Relaxed structures: CaZn2PSb

In CaZn2PSb, every P atom was replaced by N or Bi. Each began in the structure of CaZn2PSb, and the atoms and the lattice relaxed within its symmetry.

CaZn2PSb (Pmmm), unstable to distortion according to a learned potential, relaxed in PBEsol (VASP):
{"group": "Pmmm", "cell": {"a": 3.767, "b": 5.35, "c": 5.5}, "sites": [["Ca", "1e", 0, 0.5, 0], ["P", "1g", 0, 0.5, 0.5], ["Sb", "1b", 0.5, 0, 0], ["Zn", "2p", 0.5, 0.227, 0.5]]}
